Relaxed structures from a DFT study of interstitial F in HfO2 (P21/c)

They can include metastable forms and reference structures, such as a clean host or a free molecule. Learned potentials proposed many of the starting structures, and made any amorphous part.

A periodic cell (FHf48O96, charge -1), relaxed in HSE06:
145
Lattice="-4.2463 10.3485 -5.2284 4.2463 10.3485 5.2284 11.134 -5.1742 -5.2284" pbc="T T T"
Hf 7.793 7.486 -8.981
O 6.241 6.468 -7.943
O 6.693 3.957 -7.705
O 6.707 9.08 -7.721
O 8.792 6.479 -7.422
O 8.533 1.704 -7.047
O 3.401 6.884 -7.043
Hf -0.03 7.967 -6.757
Hf 5.13 2.82 -6.746
Hf 5.124 7.986 -6.732
Hf 7.347 0.214 -6.313
Hf 2.218 5.394 -6.31
Hf 7.416 5.457 -6.274
Hf 2.197 10.562 -6.313
Hf 7.352 10.555 -6.313
O 9.171 9.622 -6.1
O 9.055 -0.89 -6.02
O 3.915 4.289 -6.025
O 9.045 4.251 -5.956
O -1.219 9.435 -6.034
O 3.887 9.459 -6.02
F 7.913 7.579 -5.662
O 10.892 -3.857 -5.36
O 5.775 1.318 -5.35
O 0.635 11.69 -5.359
O 10.893 1.321 -5.339
O 0.634 6.509 -5.344
O 5.706 6.48 -5.336
O 10.854 6.485 -5.338
O 5.774 11.693 -5.333
O 10.911 11.706 -5.336
O 6.23 3.816 -5.117
O 1.087 9.029 -5.097
O 6.156 9.083 -5.093
O -2.102 11.31 -4.634
O 8.082 0.848 -4.425
O 2.947 6.054 -4.428
O 2.945 11.243 -4.439
O 8.083 11.214 -4.421
O 7.962 5.778 -4.2
Hf 9.811 -0.231 -4.134
Hf 9.787 4.917 -4.089
Hf 4.694 4.973 -4.148
Hf 4.65 10.141 -4.129
Hf -0.481 10.159 -4.143
Hf 9.819 10.152 -4.148
Hf 9.812 15.315 -4.123
Hf 6.951 7.546 -3.755
Hf 6.908 2.363 -3.707
Hf 12.025 2.368 -3.696
Hf 1.762 7.549 -3.696
Hf 12.011 7.543 -3.703
Hf 1.77 12.728 -3.702
Hf 6.908 12.722 -3.697
Hf 12.031 12.74 -3.695
O 8.619 -1.707 -3.395
O 8.678 3.339 -3.412
O 3.484 3.481 -3.417
O 3.467 8.649 -3.399
O -1.656 8.677 -3.39
O 8.647 8.652 -3.407
O -1.688 13.824 -3.394
O 3.485 13.829 -3.408
O 8.63 13.816 -3.412
O 10.468 1.232 -2.716
O 5.329 1.252 -2.742
O 0.194 6.43 -2.728
O 5.329 6.437 -2.727
O 10.452 6.43 -2.716
O 0.256 11.602 -2.744
O 5.331 11.614 -2.73
O 10.464 11.62 -2.733
O 5.329 16.776 -2.73
O 5.788 -1.264 -2.494
O 0.676 3.917 -2.509
O 5.809 3.913 -2.499
O 10.934 3.916 -2.479
O 0.666 9.088 -2.483
O 5.805 9.092 -2.506
O 10.945 9.097 -2.488
O 0.632 14.233 -2.483
O 5.808 14.269 -2.5
O 2.541 1.684 -1.895
O 7.63 1.706 -1.8
O 12.749 1.751 -1.8
O 2.518 6.874 -1.817
O 7.635 6.93 -1.799
O 12.774 6.876 -1.82
O 2.536 12.053 -1.817
O 7.652 12.062 -1.821
O 2.511 17.203 -1.835
Hf -0.897 2.804 -1.539
Hf 4.231 2.805 -1.543
Hf 9.357 2.78 -1.511
Hf -0.893 7.983 -1.509
Hf 4.245 7.97 -1.539
Hf 9.362 7.982 -1.52
Hf -0.992 13.104 -1.543
Hf 4.232 13.156 -1.53
Hf 1.338 0.216 -1.144
Hf 1.329 5.385 -1.088
Hf 6.47 5.406 -1.109
Hf 11.591 5.391 -1.074
Hf 1.324 10.569 -1.091
Hf 6.465 10.564 -1.103
Hf 1.305 15.718 -1.086
O 3.029 4.269 -0.783
O 8.189 4.307 -0.817
O 13.309 4.304 -0.783
O 3.043 9.467 -0.802
O 8.184 9.482 -0.802
O 3.031 14.64 -0.794
O 4.883 6.499 -0.114
O 10.024 6.508 -0.106
O 4.892 11.68 -0.127
O 0.235 3.833 0.098
O 5.36 3.853 0.119
O 10.498 3.852 0.127
O 0.25 9.005 0.126
O 5.363 9.014 0.104
O 10.491 9.014 0.124
O 0.241 14.18 0.135
O 5.351 14.2 0.105
O 0.244 19.384 0.118
O 2.076 6.051 0.8
O 7.209 6.052 0.782
O 12.343 6.061 0.806
O 2.071 11.234 0.787
O 7.209 11.229 0.773
O 2.077 16.415 0.793
Hf 3.782 4.942 1.099
Hf 8.924 4.963 1.084
Hf 3.785 10.128 1.067
Hf 8.916 10.131 1.083
Hf 3.782 15.311 1.083
Hf 6.012 7.532 1.519
Hf 11.151 7.549 1.54
Hf 6.028 12.725 1.503
O 2.601 8.645 1.818
O 7.722 8.637 1.81
O 2.599 13.817 1.818
O 4.438 6.415 2.499
O 4.446 11.604 2.477
O 4.915 9.073 2.707
Hf 3.345 7.983 3.705

A periodic cell (FHf48O96, charge -1), relaxed in DD-r2SCAN (22% exact exchange):
145
Lattice="-4.2408 10.328 -5.2028 4.2408 10.328 5.2028 11.0645 -5.164 -5.2028" pbc="T T T"
Hf 7.725 7.473 -8.939
O 6.182 6.454 -7.897
O 6.646 3.952 -7.669
O 6.665 9.058 -7.683
O 8.725 6.454 -7.393
O 8.46 1.719 -6.995
O 3.353 6.893 -6.989
Hf 5.089 2.812 -6.709
Hf -0.047 7.949 -6.721
Hf 5.082 7.969 -6.698
Hf 7.294 0.213 -6.279
Hf 2.189 5.383 -6.277
Hf 2.167 10.541 -6.277
Hf 7.3 10.531 -6.279
Hf 7.361 5.439 -6.242
O 9.119 9.62 -6.08
O 9.009 -0.866 -6.005
O 3.896 4.305 -6.012
O -1.217 9.435 -6.02
O 3.868 9.464 -6.006
O 8.992 4.252 -5.928
F 7.907 7.563 -5.623
O 10.816 -3.847 -5.328
O 5.728 1.321 -5.315
O 10.82 1.322 -5.305
O 0.612 6.501 -5.309
O 5.673 6.478 -5.305
O 10.777 6.472 -5.304
O 0.612 11.672 -5.324
O 5.726 11.672 -5.298
O 10.837 11.686 -5.302
O 6.194 3.81 -5.094
O 1.073 9.013 -5.072
O 6.125 9.061 -5.072
O -2.111 11.281 -4.61
O 8.019 0.831 -4.382
O 2.912 6.028 -4.388
O 2.906 11.202 -4.395
O 8.019 11.175 -4.38
O 7.901 5.76 -4.16
Hf 9.755 -0.226 -4.11
Hf 9.728 4.913 -4.063
Hf 4.663 4.969 -4.125
Hf -0.491 10.148 -4.119
Hf 4.621 10.126 -4.106
Hf 9.763 10.138 -4.121
Hf 9.754 15.288 -4.101
Hf 6.865 2.364 -3.685
Hf 11.955 2.368 -3.674
Hf 1.743 7.54 -3.675
Hf 6.912 7.538 -3.732
Hf 11.941 7.533 -3.682
Hf 1.749 12.708 -3.679
Hf 6.865 12.701 -3.677
Hf 11.961 12.72 -3.675
O 8.584 -1.722 -3.394
O 8.64 3.318 -3.405
O 3.474 3.459 -3.417
O 3.456 8.615 -3.397
O 8.609 8.625 -3.393
O -1.648 8.65 -3.383
O -1.681 13.782 -3.384
O 3.474 13.784 -3.405
O 8.594 13.769 -3.411
O 5.291 1.25 -2.72
O 10.405 1.226 -2.693
O 0.18 6.418 -2.707
O 5.293 6.425 -2.708
O 10.389 6.418 -2.693
O 0.243 11.581 -2.721
O 5.294 11.59 -2.708
O 10.401 11.597 -2.71
O 5.291 16.742 -2.708
O 5.76 -1.258 -2.482
O 0.674 3.913 -2.5
O 5.78 3.909 -2.488
O 10.88 3.912 -2.468
O 0.662 9.074 -2.471
O 5.78 9.077 -2.497
O 10.894 9.084 -2.475
O 0.625 14.207 -2.47
O 5.781 14.244 -2.49
O 2.513 1.701 -1.874
O 7.575 1.726 -1.769
O 12.67 1.767 -1.77
O 2.49 6.879 -1.789
O 7.582 6.938 -1.768
O 12.694 6.884 -1.791
O 2.507 12.049 -1.787
O 7.598 12.06 -1.79
O 2.482 17.187 -1.808
Hf -0.895 2.797 -1.53
Hf 4.209 2.798 -1.532
Hf 9.31 2.772 -1.499
Hf -0.891 7.966 -1.497
Hf 4.223 7.952 -1.529
Hf 9.317 7.967 -1.506
Hf -1.007 13.07 -1.527
Hf 4.21 13.129 -1.52
Hf 1.328 0.215 -1.141
Hf 1.32 5.374 -1.08
Hf 6.436 5.393 -1.101
Hf 11.531 5.378 -1.066
Hf 1.313 10.547 -1.083
Hf 6.431 10.54 -1.095
Hf 1.293 15.682 -1.079
O 3.024 4.278 -0.789
O 8.163 4.319 -0.828
O 13.257 4.316 -0.794
O 3.04 9.468 -0.812
O 8.158 9.485 -0.809
O 3.028 14.632 -0.804
O 4.854 6.488 -0.107
O 9.971 6.498 -0.096
O 4.864 11.66 -0.119
O 0.241 3.825 0.095
O 5.341 3.847 0.117
O 10.454 3.843 0.124
O 0.257 8.988 0.125
O 5.345 8.996 0.1
O 10.448 8.997 0.123
O 0.244 14.15 0.134
O 5.334 14.174 0.102
O 0.252 19.347 0.115
O 2.056 6.023 0.816
O 7.165 6.022 0.797
O 12.273 6.03 0.823
O 2.05 11.195 0.803
O 7.164 11.19 0.789
O 2.057 16.368 0.808
Hf 3.768 4.935 1.1
Hf 8.887 4.958 1.082
Hf 3.772 10.112 1.064
Hf 8.879 10.117 1.083
Hf 3.769 15.286 1.08
Hf 5.987 7.52 1.513
Hf 11.101 7.539 1.536
Hf 6.003 12.705 1.495
O 2.607 8.61 1.796
O 7.705 8.602 1.786
O 2.605 13.773 1.795
O 4.418 6.403 2.495
O 4.425 11.581 2.471
O 4.906 9.058 2.689
Hf 3.343 7.965 3.69

A periodic cell (FHf48O96, charge -1), relaxed in r2SCAN:
145
Lattice="-4.2421 10.3633 -5.2226 4.2421 10.3633 5.2226 11.0983 -5.1817 -5.2226" pbc="T T T"
Hf 7.755 7.493 -8.975
O 6.206 6.475 -7.929
O 6.677 3.968 -7.695
O 6.696 9.09 -7.709
O 8.759 6.477 -7.418
O 8.493 1.726 -7.019
O 3.373 6.916 -7.013
Hf 5.113 2.826 -6.733
Hf -0.035 7.981 -6.745
Hf 5.106 8.001 -6.72
Hf 7.319 0.219 -6.305
Hf 2.203 5.405 -6.303
Hf 7.388 5.463 -6.266
Hf 2.181 10.581 -6.304
Hf 7.324 10.573 -6.305
O 9.147 9.652 -6.105
O 9.038 -0.869 -6.03
O 3.914 4.32 -6.037
O 9.021 4.267 -5.953
O -1.211 9.468 -6.047
O 3.885 9.496 -6.031
F 7.931 7.589 -5.643
O 10.846 -3.859 -5.351
O 5.746 1.326 -5.338
O 10.849 1.327 -5.327
O 0.618 6.524 -5.331
O 5.69 6.5 -5.326
O 10.809 6.494 -5.327
O 0.618 11.713 -5.348
O 5.743 11.713 -5.321
O 10.867 11.727 -5.325
O 6.22 3.822 -5.11
O 1.088 9.043 -5.09
O 6.148 9.093 -5.087
O -2.108 11.316 -4.623
O 8.046 0.833 -4.397
O 2.927 6.048 -4.402
O 2.92 11.24 -4.411
O 8.047 11.214 -4.395
O 7.928 5.779 -4.172
Hf 9.786 -0.232 -4.124
Hf 9.758 4.926 -4.077
Hf 4.683 4.982 -4.138
Hf -0.482 10.175 -4.135
Hf 4.639 10.156 -4.119
Hf 9.793 10.168 -4.136
Hf 9.785 15.336 -4.114
Hf 6.885 2.366 -3.701
Hf 11.987 2.371 -3.69
Hf 1.752 7.56 -3.691
Hf 6.932 7.561 -3.745
Hf 11.972 7.553 -3.699
Hf 1.757 12.747 -3.696
Hf 6.884 12.74 -3.692
Hf 11.993 12.759 -3.69
O 8.607 -1.728 -3.409
O 8.664 3.328 -3.421
O 3.486 3.47 -3.433
O 3.467 8.643 -3.412
O -1.647 8.68 -3.398
O 8.631 8.657 -3.406
O -1.68 13.828 -3.401
O 3.485 13.831 -3.42
O 8.618 13.817 -3.426
O 10.429 1.23 -2.706
O 5.304 1.253 -2.733
O 0.181 6.439 -2.719
O 5.306 6.447 -2.72
O 10.413 6.44 -2.707
O 0.246 11.619 -2.735
O 5.307 11.629 -2.721
O 10.426 11.637 -2.723
O 5.304 16.798 -2.721
O 5.781 -1.262 -2.49
O 0.682 3.928 -2.507
O 5.801 3.923 -2.495
O 10.912 3.927 -2.476
O 0.671 9.105 -2.479
O 5.8 9.108 -2.503
O 10.926 9.116 -2.483
O 0.633 14.255 -2.476
O 5.802 14.293 -2.497
O 2.522 1.709 -1.877
O 7.597 1.731 -1.774
O 12.703 1.774 -1.775
O 2.5 6.903 -1.793
O 12.728 6.908 -1.796
O 7.605 6.961 -1.773
O 2.517 12.091 -1.791
O 7.62 12.101 -1.795
O 2.492 17.246 -1.812
Hf -0.893 2.812 -1.534
Hf 4.223 2.813 -1.537
Hf 9.335 2.787 -1.504
Hf -0.887 7.998 -1.501
Hf 4.237 7.984 -1.532
Hf 9.343 7.999 -1.509
Hf -1.005 13.12 -1.532
Hf 4.224 13.179 -1.524
Hf 1.331 0.221 -1.147
Hf 1.322 5.397 -1.086
Hf 6.452 5.417 -1.107
Hf 11.558 5.402 -1.072
Hf 1.317 10.588 -1.089
Hf 6.446 10.582 -1.101
Hf 1.296 15.741 -1.085
O 3.031 4.293 -0.796
O 8.18 4.333 -0.832
O 13.287 4.331 -0.799
O 3.047 9.501 -0.817
O 8.176 9.518 -0.814
O 3.034 14.682 -0.809
O 4.862 6.511 -0.109
O 9.99 6.521 -0.099
O 4.872 11.701 -0.122
O 0.245 3.838 0.098
O 5.357 3.859 0.12
O 10.482 3.856 0.127
O 0.261 9.017 0.127
O 5.361 9.026 0.103
O 10.476 9.026 0.125
O 0.246 14.197 0.136
O 5.349 14.222 0.105
O 0.256 19.412 0.118
O 2.061 6.043 0.821
O 7.182 6.043 0.802
O 12.302 6.051 0.829
O 2.056 11.233 0.808
O 7.181 11.227 0.795
O 2.062 16.423 0.813
Hf 3.777 4.947 1.105
Hf 8.907 4.969 1.088
Hf 3.781 10.142 1.07
Hf 8.9 10.146 1.089
Hf 3.778 15.333 1.086
Hf 5.997 7.541 1.517
Hf 11.123 7.56 1.54
Hf 6.013 12.744 1.5
O 2.609 8.639 1.8
O 7.718 8.63 1.79
O 2.607 13.82 1.799
O 4.421 6.423 2.502
O 4.428 11.62 2.477
O 4.916 9.089 2.702
Hf 3.346 7.998 3.706
